Relaxed structures from a DFT study of these cases:
- an O vacancy with added 2 F near the interface of amorphous Al2O3 on amorphous In3GaZn2O8
- an O vacancy near the interface of amorphous Al2O3 on amorphous In3GaZn2O8

They can include metastable forms and reference structures, such as a clean host or a free molecule. Learned potentials proposed many of the starting structures, and made any amorphous part.

A periodic cell (Al52F2Ga10In30O157Zn20, charge +1, net moment 1 μB), relaxed in r2SCAN:
271
Lattice="11 0 0 0 11 0 0 0 26.1985" pbc="T T T"
O 7.5 9.483 0.224
O 0.333 10.08 0.182
In 8.237 3.572 0.349
In 2.514 3.717 0.641
O 5.514 7.161 0.643
Zn 3.602 0.31 0.757
Zn 6.97 0.273 0.795
O 9.196 5.25 0.979
Ga 5.683 5.265 1.049
In 9.383 9.145 1.006
O 5.904 3.218 1.145
In 3.434 7.455 1.111
O 1.289 7.748 1.159
O 3.805 5.206 1.439
In 0.076 6.035 1.383
Zn 10.992 2.37 1.637
O 9.119 2.325 1.706
O 3.231 9.669 1.747
O 3.233 2 1.931
Zn 1.288 9.77 1.952
O 1.013 3.93 2.274
O 5.785 0.135 2.374
O 9.39 7.558 2.387
O 8.83 10.626 2.399
O 0.756 0.768 2.614
Zn 8.438 5.764 2.682
In 5.246 2.15 2.766
O 6.502 5.628 2.762
O 3.909 7.242 3.19
Zn 4.023 5.166 3.429
Ga 2.254 1.494 3.47
Zn 8.805 2.744 3.53
Ga 10.184 0.001 3.606
O 0.527 6.481 3.566
In 4.186 9.451 3.597
O 0.266 9.436 3.658
O 7.067 1.995 3.88
O 9.413 4.516 3.99
Ga 10.193 7.771 4.045
In 7.189 10.713 3.979
O 3.458 0.34 4.316
O 4.606 3.507 4.268
In 0.601 4.414 4.307
Zn 2.246 7.098 4.279
O 6.051 8.979 4.274
In 6.338 6.91 4.49
O 9.949 1.51 4.646
O 1.707 2.545 4.902
O 2.579 5.27 4.87
O 8.472 7.101 4.963
O 8.859 10.037 5.087
O 2.91 8.655 5.255
Zn 1.159 9.498 5.451
In 6.221 2.748 5.634
O 6.86 4.802 5.678
O 10.865 8.016 5.824
In 8.928 5.165 5.97
O 6.844 0.672 6.096
In 3.163 3.781 6.128
O 5.212 6.846 6.24
Zn 3.678 0.324 6.26
O 0.028 4.802 6.331
In 8.991 0.845 6.383
Zn 1.115 1.568 6.526
O 4.427 2.134 6.612
In 8.925 8.468 6.702
F 8.197 3.005 6.831
O 1.774 10.741 6.876
F 10.415 10.329 6.993
Zn 0.38 6.554 7.087
In 3.899 8.149 7.098
Zn 5.921 5.397 7.287
O 10.498 2.1 7.396
O 9.357 6.507 7.625
O 4.474 10.165 7.58
O 2.072 2.828 7.751
O 1.733 7.798 7.873
O 7.316 8.854 7.915
O 4.213 4.622 7.994
In 6.472 10.83 8.025
Ga 0.922 9.597 8.228
O 8.426 0.688 8.427
In 4.002 2.53 8.703
O 6.006 1.776 8.931
O 6.896 4.816 8.895
In 7.846 2.785 9.01
In 0.417 3.127 9.117
O 4.508 7.87 9.141
O 10.268 9.191 9.056
Zn 8.701 5.632 9.233
O 9.518 3.891 9.665
Zn 2.161 7.521 9.832
In 6.647 8.108 9.78
O 1.925 9.618 9.818
In 4.047 9.967 9.832
O 0.086 1.16 9.879
O 3.468 0.969 9.954
In 4.764 5.285 9.971
In 9.383 0.037 10.163
O 6.147 10.141 10.158
O 1.845 3.836 10.422
O 8.516 7.191 10.439
Ga 10.155 8.069 10.505
Zn 1.695 0.462 10.597
O 4.611 3.311 10.699
O 0.49 6.878 10.716
Zn 5.914 1.599 10.902
O 8.037 1.652 10.93
O 3.169 6.364 11.025
O 6.019 6.497 11.105
Ga 3.018 2.905 11.611
O 9.839 9.552 11.647
In 1.382 5.354 11.922
O 3.788 9.507 11.994
O 2.094 1.418 12.232
In 9.093 2.915 12.155
Zn 7.823 6.468 12.19
In 4.52 7.441 12.296
O 10.81 3.94 12.491
O 5.363 1.2 12.672
O 7.923 4.611 12.675
O 6.276 8.508 12.741
Zn 5.568 10.302 12.787
O 2.917 4.197 12.897
O 10.068 1.311 13.301
Ga 9.935 8.99 13.397
Ga 0.889 1.456 13.594
O 8.734 7.565 13.57
In 2.5 9.422 13.638
O 0.643 8.392 13.779
O 0.847 5.686 14.042
O 3.428 7.499 14.006
Ga 5.938 2.008 14.196
Al 10.954 4.217 14.222
O 7.779 2.416 14.338
O 5.688 3.851 14.294
Al 7.49 4.244 14.343
Zn 3.871 4.488 14.437
O 1.418 10.969 14.528
In 7.15 8.515 14.634
O 6.378 10.482 14.674
O 0.95 2.872 14.757
O 9.423 9.934 14.909
Al 0.74 7.106 14.994
O 9.442 4.472 15.135
In 9.182 1.067 15.244
O 7.274 5.714 15.405
O 3.1 9.385 15.711
O 5.286 1.587 15.927
O 4.061 5.784 15.937
O 10.217 7.269 15.926
Al 3.657 7.642 15.865
Al 8.964 6.002 16.006
O 5.626 7.699 15.969
O 1.937 6.9 16.231
Al 1.861 10.534 16.25
Al 6.157 0.069 16.303
O 3.025 3.543 16.285
Al 5.765 5.881 16.447
Al 9.776 8.97 16.397
Al 1.246 2.653 16.533
O 10.402 2.071 16.707
Al 2.377 5.208 16.709
O 8.083 8.462 16.668
O 7.837 0.419 16.797
O 2.086 1.15 16.863
O 0.324 9.745 16.928
Al 4.558 2.881 16.954
O 0.65 4.348 17.004
O 5.737 4.2 17.248
Al 9.78 3.623 17.357
O 5.503 9.866 17.408
Al 6.531 8.295 17.523
O 8.887 5.205 17.588
O 8.043 2.915 17.8
O 3.859 7.771 17.877
O 6.604 6.437 18.001
Al 7.262 4.476 18.142
O 2.605 10.28 18.215
Al 7.912 1.265 18.347
O 4.208 2.047 18.444
Al 4.092 9.424 18.36
O 2.54 5.325 18.459
Al 2.546 1.153 18.704
Al 0.849 9.657 18.668
O 1.429 2.606 18.759
Al 2.698 6.989 18.954
Al 1.094 4.403 19.091
O 6.465 0.651 19.169
O 10.205 3.53 19.161
O 1.321 8.037 19.166
O 10.136 9.133 19.234
O 6.81 8.588 19.272
O 9.321 0.917 19.361
O 0.033 5.797 19.441
O 0.791 0.246 19.541
Al 10.879 1.884 19.51
Al 7.198 6.856 19.72
O 7.484 4.778 19.89
Al 9.423 5.08 19.935
Al 10.65 7.48 19.902
Al 5.062 1.596 19.965
O 8.912 6.854 20.04
O 4.516 9.411 20.151
Al 6.361 10.049 20.301
Al 9.456 10.382 20.253
O 3.336 0.936 20.4
O 3.41 6.823 20.554
O 1.816 4.342 20.894
O 5.912 6.447 20.892
O 5.882 2.892 20.96
O 7.955 10.255 21.078
O 0.422 1.939 21.253
Al 6.107 4.688 21.323
Al 4.798 7.818 21.308
O 5.551 0.424 21.39
Al 0.935 0.228 21.451
O 2.063 9.867 21.542
Al 3.773 10.54 21.48
O 9.817 4.665 21.617
Al 2.913 5.535 21.64
O 0.123 7.476 21.619
O 10.399 10.427 21.722
O 6.132 8.844 21.989
Al 1.343 3.128 22.083
O 4.331 4.619 22.209
Al 6.467 1.746 22.296
Al 1.673 8.19 22.384
Al 0.075 5.791 22.516
O 3.587 8.291 22.593
O 8.134 2.313 22.686
Al 7.53 9.611 22.664
O 7.152 4.879 22.831
O 1.848 6.331 22.801
O 2.734 2.441 22.997
Al 8.793 4.117 22.963
O 0.607 4.07 23.331
O 3.956 10.942 23.292
O 0.985 0.456 23.43
Al 10.42 10.017 23.42
Al 4.099 3.442 23.515
O 8.947 8.919 23.469
O 7.008 0.109 23.592
O 5.55 2.433 23.686
O 9.773 5.908 23.755
Al 2.625 0.889 23.877
O 0.72 8.838 23.854
O 4.948 6.435 24.112
Al 8.473 1.484 24.247
Al 6.504 5.772 24.235
Al 4.083 7.903 24.219
Al 9.19 7.392 24.41
Al 5.378 10.799 24.353
O 9.793 0.333 24.561
O 9.309 3.381 24.594
O 7.497 7.128 24.846
O 5.313 9.099 24.83
Al 0.037 3.85 24.958
Al 0.501 0.621 25.343
O 3.952 3.403 25.299
O 2.761 8.038 25.357
O 2.323 0.639 25.556
Al 5.633 2.596 25.588
O 6.545 4.619 25.58
Al 0.978 8.422 25.615
O 7.417 1.813 25.656
O 5.149 0.777 25.82
O 10.224 7.778 25.781
Al 6.477 8.21 25.833
O 0.422 2.337 25.872
O 0.981 4.955 25.965

A periodic cell (Al52F2Ga10In30O157Zn20, charge +1, net moment 1 μB), relaxed in r2SCAN:
271
Lattice="11 0 0 0 11 0 0 0 26.1985" pbc="T T T"
O 7.531 9.478 0.24
O 0.324 10.084 0.204
In 8.259 3.503 0.378
In 2.553 3.766 0.608
O 5.566 7.167 0.646
Zn 3.574 0.356 0.748
Zn 6.901 0.223 0.815
O 9.236 5.175 0.992
Ga 5.734 5.269 1.036
In 3.483 7.469 1.09
In 9.39 9.128 1.058
O 5.971 3.197 1.15
O 1.329 7.755 1.152
O 3.856 5.229 1.417
In 0.085 6.063 1.357
Zn 0.041 2.462 1.589
O 9.181 2.245 1.74
O 3.27 9.693 1.718
O 3.295 2.049 1.901
Zn 1.337 9.717 1.945
O 1.058 3.995 2.234
O 9.415 7.511 2.398
O 5.84 0.105 2.461
O 0.851 0.83 2.542
O 8.833 10.516 2.578
Zn 8.472 5.715 2.687
In 5.325 2.129 2.779
O 6.535 5.616 2.76
O 3.954 7.292 3.163
Ga 10.328 0.122 3.447
Ga 2.334 1.561 3.447
Zn 4.099 5.185 3.407
In 4.289 9.495 3.538
Zn 8.88 2.699 3.576
O 0.569 6.538 3.565
O 0.245 9.469 3.624
O 7.149 1.976 3.944
O 9.456 4.488 3.987
Ga 10.198 7.766 4.078
O 4.689 3.524 4.217
In 7.274 10.719 4.179
O 3.513 0.378 4.269
In 0.666 4.47 4.259
Zn 2.305 7.153 4.251
O 6.124 8.952 4.282
In 6.396 6.898 4.49
O 9.987 1.418 4.665
O 2.652 5.314 4.811
O 1.765 2.607 4.86
O 8.511 7.089 4.987
O 2.897 8.756 5.211
Zn 1.139 9.518 5.41
In 6.253 2.802 5.626
O 8.782 10.071 5.614
O 6.926 4.86 5.72
O 10.82 8.085 5.86
Zn 4.297 0.448 6.027
O 6.322 0.523 5.996
In 9.009 5.124 5.979
O 5.069 6.789 6.128
In 3.148 3.91 6.18
O 0.127 4.906 6.233
Zn 1.131 1.703 6.485
In 9.434 0.757 6.615
O 4.448 2.327 6.612
F 8.031 2.789 6.873
In 8.87 8.345 6.857
O 0.78 10.739 6.873
Zn 0.432 6.585 7.044
In 3.891 8.2 7.052
Zn 5.83 5.46 7.242
O 10.519 2.334 7.31
O 4.305 10.225 7.544
O 2.069 2.877 7.743
O 9.404 6.405 7.664
O 1.775 7.783 7.818
O 7.096 8.66 7.875
In 6.447 10.732 7.998
O 4.201 4.664 8.059
Ga 0.882 9.473 8.247
O 8.381 0.546 8.414
In 3.936 2.438 8.682
O 6.831 4.912 8.751
O 10.13 9.091 8.789
O 5.929 1.674 8.968
In 7.728 2.718 9.074
In 0.287 2.994 9.12
O 4.359 7.918 9.14
Zn 8.654 5.556 9.241
O 3.232 0.885 9.828
O 9.385 3.807 9.751
Zn 2.309 7.401 9.767
In 6.553 8.038 9.796
O 1.816 9.523 9.834
In 3.98 9.979 9.823
O 10.97 1.078 9.958
In 4.947 5.054 10.095
O 6.097 10.061 10.117
In 9.273 10.991 10.245
O 1.642 3.795 10.423
O 8.501 7.151 10.403
Ga 10.153 8.005 10.35
Zn 1.558 0.34 10.631
O 0.523 6.851 10.574
O 4.343 3.16 10.666
F 6.801 3.629 10.938
O 8.025 1.466 10.998
Zn 5.892 1.753 11.001
O 3.211 6.222 11.031
O 6.026 6.469 11.144
O 9.91 9.453 11.542
Ga 2.784 2.865 11.605
In 1.292 5.344 11.893
O 3.732 9.485 11.973
In 8.988 2.962 12.063
O 2.003 1.327 12.239
Zn 7.84 6.459 12.191
In 4.461 7.41 12.281
O 10.766 3.863 12.502
O 5.291 1.175 12.704
O 6.198 8.505 12.747
Zn 5.521 10.294 12.768
O 2.799 4.152 12.903
O 8.121 4.717 12.901
O 9.983 1.306 13.311
Ga 9.925 8.982 13.344
O 8.688 7.615 13.533
Ga 0.795 1.427 13.603
In 2.466 9.418 13.632
O 0.618 8.372 13.761
O 0.733 5.675 13.997
O 3.382 7.483 13.997
Ga 5.89 1.982 14.214
O 5.629 3.842 14.248
Al 10.892 4.176 14.228
O 7.713 2.418 14.403
Al 7.409 4.218 14.399
Zn 3.802 4.443 14.422
O 1.365 10.945 14.536
In 7.123 8.528 14.623
O 6.35 10.486 14.675
O 0.921 2.849 14.765
O 9.405 9.919 14.871
Al 0.704 7.08 14.973
In 9.15 1.061 15.248
O 9.517 4.393 15.369
O 7.277 5.654 15.487
O 3.075 9.367 15.704
Al 3.628 7.621 15.847
O 4.042 5.765 15.921
O 10.188 7.25 15.918
O 5.26 1.575 15.95
O 5.613 7.679 15.961
Al 8.956 5.979 16.092
O 1.909 6.864 16.202
Al 1.836 10.517 16.243
Al 6.138 0.059 16.312
O 3.016 3.522 16.273
Al 9.756 8.96 16.359
Al 1.233 2.622 16.539
Al 5.733 5.87 16.471
O 10.403 2.029 16.735
Al 2.371 5.187 16.71
O 8.068 8.451 16.659
O 7.821 0.396 16.802
O 2.09 1.126 16.859
O 0.301 9.723 16.922
Al 4.534 2.866 16.971
O 0.676 4.325 17.04
Al 9.77 3.629 17.282
O 5.704 4.189 17.271
O 5.487 9.847 17.41
Al 6.521 8.283 17.52
O 8.882 5.22 17.695
O 8.025 2.91 17.768
O 3.835 7.752 17.863
O 6.577 6.432 18.017
Al 7.241 4.457 18.155
O 2.588 10.256 18.219
Al 7.903 1.264 18.339
Al 4.075 9.401 18.356
O 4.188 2.029 18.457
O 2.548 5.309 18.458
Al 2.533 1.126 18.704
Al 0.829 9.634 18.659
O 1.429 2.578 18.759
Al 2.687 6.971 18.953
O 10.2 3.515 19.132
Al 1.084 4.379 19.061
O 6.456 0.646 19.17
O 1.309 8.019 19.164
O 10.125 9.117 19.242
O 6.81 8.581 19.27
O 9.303 0.909 19.361
O 0.772 0.225 19.529
Al 10.864 1.873 19.483
O 0.041 5.783 19.455
Al 7.191 6.849 19.724
O 7.456 4.752 19.903
Al 9.412 5.06 19.891
Al 10.638 7.466 19.9
Al 5.046 1.577 19.97
O 8.904 6.838 20.042
O 4.51 9.391 20.148
Al 9.448 10.375 20.248
Al 6.357 10.039 20.296
O 3.318 0.909 20.409
O 3.411 6.812 20.549
O 1.824 4.319 20.878
O 5.91 6.437 20.901
O 5.865 2.87 20.969
O 7.948 10.246 21.08
O 0.416 1.923 21.236
Al 6.107 4.673 21.318
Al 4.798 7.805 21.303
Al 0.93 0.213 21.425
O 5.539 0.4 21.392
O 2.053 9.846 21.545
Al 3.766 10.512 21.484
O 9.791 4.662 21.602
Al 2.914 5.513 21.624
O 0.117 7.465 21.619
O 10.395 10.414 21.716
O 6.132 8.829 21.992
Al 1.347 3.106 22.062
O 4.333 4.609 22.214
Al 6.464 1.718 22.285
Al 1.673 8.176 22.384
Al 0.069 5.766 22.497
O 3.591 8.283 22.591
O 8.134 2.279 22.669
Al 7.536 9.591 22.662
O 7.152 4.853 22.83
O 1.845 6.319 22.776
Al 8.777 4.06 22.93
O 2.735 2.425 22.994
O 0.605 4.055 23.301
O 3.949 10.925 23.302
O 0.971 0.436 23.425
Al 10.432 10.021 23.416
Al 4.111 3.416 23.504
O 8.96 8.912 23.475
O 7.014 0.094 23.59
O 5.557 2.398 23.688
O 9.828 5.903 23.781
Al 2.609 0.871 23.866
O 0.718 8.822 23.859
O 4.978 6.44 24.124
Al 8.465 1.456 24.239
Al 6.528 5.759 24.235
Al 4.109 7.908 24.212
Al 9.227 7.388 24.415
Al 5.38 10.801 24.351
O 9.792 0.323 24.565
O 9.294 3.372 24.576
O 7.53 7.114 24.843
O 5.343 9.1 24.83
Al 0.019 3.885 24.928
Al 0.484 0.632 25.347
O 3.984 3.401 25.291
O 2.783 8.048 25.346
O 2.304 0.647 25.548
Al 5.66 2.592 25.588
O 6.571 4.602 25.579
Al 0.993 8.425 25.615
O 7.428 1.78 25.662
O 5.159 0.766 25.836
O 0.409 2.361 25.838
O 10.24 7.765 25.812
Al 6.515 8.205 25.82
O 0.995 4.974 25.934

A periodic cell (Al52F2Ga10In30O157Zn20, charge +2), relaxed in r2SCAN:
271
Lattice="11 0 0 0 11 0 0 0 26.1985" pbc="T T T"
O 7.505 9.476 0.219
O 0.348 10.136 0.159
In 8.238 3.567 0.289
O 5.535 7.123 0.617
Zn 3.59 0.302 0.729
In 2.531 3.684 0.671
Zn 6.891 0.236 0.8
Ga 5.682 5.237 1.046
O 9.132 5.248 1.014
In 9.4 9.265 1.008
O 5.918 3.206 1.147
In 3.464 7.469 1.116
In 10.923 6.282 1.246
O 1.328 7.842 1.15
O 3.799 5.207 1.439
Zn 10.986 2.261 1.588
O 9.134 2.389 1.714
O 3.267 9.663 1.716
O 3.319 1.952 1.852
Zn 1.323 9.825 1.961
O 9.378 7.6 2.337
O 5.789 0.114 2.416
O 8.838 10.719 2.396
O 1.264 3.444 2.486
O 0.755 0.71 2.616
Zn 8.409 5.742 2.735
In 5.24 2.14 2.781
O 6.472 5.625 2.775
O 3.972 7.271 3.192
Ga 2.185 1.698 3.378
Zn 4.05 5.178 3.425
O 0.544 6.436 3.429
Zn 8.832 2.715 3.559
O 0.262 9.402 3.636
In 4.184 9.558 3.59
Ga 10.187 10.971 3.656
O 7.073 2.014 3.874
O 9.424 4.497 3.976
Ga 10.222 7.734 3.987
In 7.191 10.758 4.028
Zn 2.26 7.114 4.217
O 3.413 0.446 4.259
O 4.612 3.518 4.27
In 0.617 4.424 4.28
In 6.273 6.966 4.445
O 6.017 9.044 4.361
O 9.983 1.51 4.667
O 2.587 5.302 4.842
O 8.444 7.076 4.885
O 1.73 2.575 4.974
O 8.884 10.059 5.051
O 2.896 8.681 5.215
Zn 1.135 9.492 5.447
In 6.24 2.75 5.646
O 6.865 4.796 5.704
O 10.862 7.959 5.75
In 8.936 5.158 5.958
O 6.922 0.709 6.108
In 3.182 3.801 6.099
Zn 3.612 0.368 6.202
O 5.179 6.834 6.221
O 0.033 4.867 6.274
In 9.088 0.875 6.468
Zn 1.075 1.642 6.526
O 4.437 2.148 6.612
In 8.89 8.443 6.608
F 8.241 3.03 6.869
O 1.722 10.758 6.862
F 10.371 10.176 6.974
Zn 0.391 6.569 7.07
In 3.891 8.193 7.061
Zn 5.901 5.41 7.273
O 10.554 1.971 7.529
O 4.447 10.215 7.536
O 9.338 6.521 7.603
O 2.072 2.88 7.752
O 1.71 7.832 7.859
O 7.296 8.838 7.851
O 4.214 4.634 7.998
In 6.461 10.825 7.993
Ga 0.912 9.614 8.229
O 8.389 0.665 8.47
In 3.987 2.532 8.695
O 5.973 1.764 8.941
O 6.867 4.831 8.881
In 7.819 2.769 9.012
O 4.479 7.904 9.107
O 10.293 9.277 9.141
In 0.366 3.027 9.152
Zn 8.702 5.631 9.21
O 9.47 3.887 9.714
In 6.644 8.108 9.729
Zn 2.178 7.542 9.808
O 1.929 9.654 9.821
In 4.041 10.008 9.812
O 3.385 0.995 9.943
In 4.782 5.276 9.986
O 6.135 10.126 10.119
In 9.351 0.041 10.218
O 10.974 1.289 10.342
O 1.836 3.804 10.404
O 8.52 7.193 10.413
Ga 10.155 8.088 10.526
Zn 1.646 0.457 10.658
O 4.609 3.303 10.701
O 0.509 6.909 10.709
Zn 5.921 1.653 10.935
O 7.974 1.668 10.949
O 3.183 6.373 11.002
O 6.023 6.529 11.098
Ga 3.003 2.892 11.607
O 9.78 9.535 11.688
In 1.401 5.373 11.897
In 9.182 2.942 12.018
O 3.8 9.536 12.004
Zn 7.844 6.436 12.156
O 2.158 1.393 12.297
In 4.514 7.457 12.286
O 10.855 3.979 12.455
O 7.937 4.577 12.623
O 5.345 1.201 12.689
O 6.254 8.544 12.758
Zn 5.537 10.317 12.836
O 2.93 4.216 12.868
O 10.053 1.375 13.319
Ga 9.92 8.974 13.419
Ga 0.876 1.46 13.593
O 8.707 7.543 13.564
In 2.485 9.432 13.642
O 0.636 8.386 13.78
O 0.881 5.685 14.047
O 3.428 7.511 14.001
Ga 5.92 2.044 14.203
Al 10.962 4.227 14.189
O 5.683 3.884 14.252
Al 7.516 4.24 14.305
O 7.74 2.422 14.403
Zn 3.866 4.509 14.421
O 1.381 10.963 14.535
In 7.149 8.499 14.648
O 6.363 10.467 14.673
O 0.95 2.887 14.751
O 9.405 9.936 14.912
Al 0.742 7.103 14.997
O 9.436 4.498 15.051
In 9.162 1.088 15.239
O 7.27 5.715 15.38
O 3.089 9.39 15.711
O 5.258 1.586 15.919
O 4.056 5.785 15.934
O 10.206 7.27 15.91
Al 3.654 7.645 15.867
Al 8.967 5.984 15.968
O 5.622 7.696 15.972
O 1.934 6.905 16.242
Al 6.14 0.076 16.299
O 3.014 3.546 16.286
Al 1.843 10.537 16.25
Al 5.769 5.872 16.431
Al 9.767 8.97 16.396
Al 1.232 2.657 16.52
O 10.394 2.082 16.711
Al 2.374 5.208 16.711
O 8.075 8.472 16.675
O 7.819 0.422 16.794
O 2.066 1.153 16.868
Al 4.548 2.885 16.95
O 0.314 9.74 16.936
O 0.643 4.343 17.04
O 5.741 4.194 17.238
Al 9.777 3.61 17.406
O 5.499 9.867 17.408
O 8.887 5.189 17.55
Al 6.525 8.292 17.524
O 8.043 2.907 17.835
O 3.861 7.775 17.875
O 6.613 6.426 17.999
Al 7.269 4.478 18.134
O 2.596 10.278 18.217
Al 7.906 1.252 18.35
O 4.201 2.044 18.437
Al 4.088 9.429 18.358
O 2.539 5.323 18.464
Al 2.54 1.151 18.7
Al 0.846 9.649 18.67
O 1.423 2.597 18.788
Al 2.703 6.989 18.946
Al 1.099 4.393 19.094
O 6.463 0.634 19.18
O 10.194 3.526 19.207
O 1.318 8.026 19.169
O 10.135 9.118 19.242
O 6.818 8.579 19.272
O 9.318 0.907 19.366
Al 10.877 1.876 19.528
O 0.03 5.778 19.488
O 0.784 0.237 19.552
Al 7.209 6.849 19.714
Al 5.055 1.581 19.947
O 7.502 4.772 19.893
Al 10.655 7.473 19.908
Al 9.423 5.064 20.009
O 8.92 6.845 20.079
O 4.523 9.405 20.149
Al 6.367 10.038 20.301
Al 9.457 10.372 20.251
O 3.344 0.919 20.393
O 3.423 6.818 20.543
O 5.883 2.888 20.934
O 1.811 4.338 20.902
O 5.92 6.436 20.884
O 7.96 10.239 21.087
O 0.413 1.936 21.273
Al 6.104 4.685 21.308
Al 4.806 7.807 21.297
Al 0.936 0.223 21.448
O 5.553 0.413 21.402
O 2.067 9.863 21.545
Al 3.777 10.524 21.478
Al 2.933 5.521 21.617
O 0.156 7.457 21.626
O 9.803 4.66 21.709
O 10.408 10.407 21.716
O 6.139 8.821 21.982
Al 1.356 3.118 22.096
O 4.341 4.6 22.192
Al 6.425 1.757 22.262
Al 1.706 8.198 22.389
Al 0.123 5.773 22.573
O 3.606 8.295 22.587
O 8.115 2.209 22.7
Al 7.547 9.552 22.655
O 7.164 4.826 22.815
O 1.891 6.341 22.785
Al 8.736 3.945 22.93
O 2.761 2.415 22.965
O 3.958 10.916 23.296
O 0.983 0.453 23.423
O 0.696 4.08 23.374
Al 10.438 10.002 23.409
Al 4.102 3.434 23.511
O 8.975 8.892 23.463
O 7.022 0.022 23.633
O 5.551 2.414 23.68
Al 2.633 0.882 23.862
O 10.011 5.988 23.91
O 0.742 8.84 23.855
O 4.987 6.417 24.062
Al 8.347 1.268 24.232
Al 6.534 5.744 24.219
Al 4.109 7.873 24.206
Al 9.242 7.407 24.445
Al 5.37 10.752 24.356
O 9.78 0.292 24.546
O 9.295 3.487 24.581
O 7.541 7.092 24.839
O 5.335 9.059 24.829
Al 0.007 3.934 24.971
Al 0.493 0.658 25.299
O 3.948 3.398 25.291
O 2.788 8.023 25.341
O 2.316 0.683 25.539
Al 5.627 2.592 25.589
O 6.526 4.581 25.554
Al 1.032 8.498 25.616
O 7.421 1.779 25.66
O 5.158 0.753 25.809
O 0.366 2.358 25.838
O 10.244 7.837 25.84
Al 6.51 8.175 25.826
O 0.921 4.916 26.15
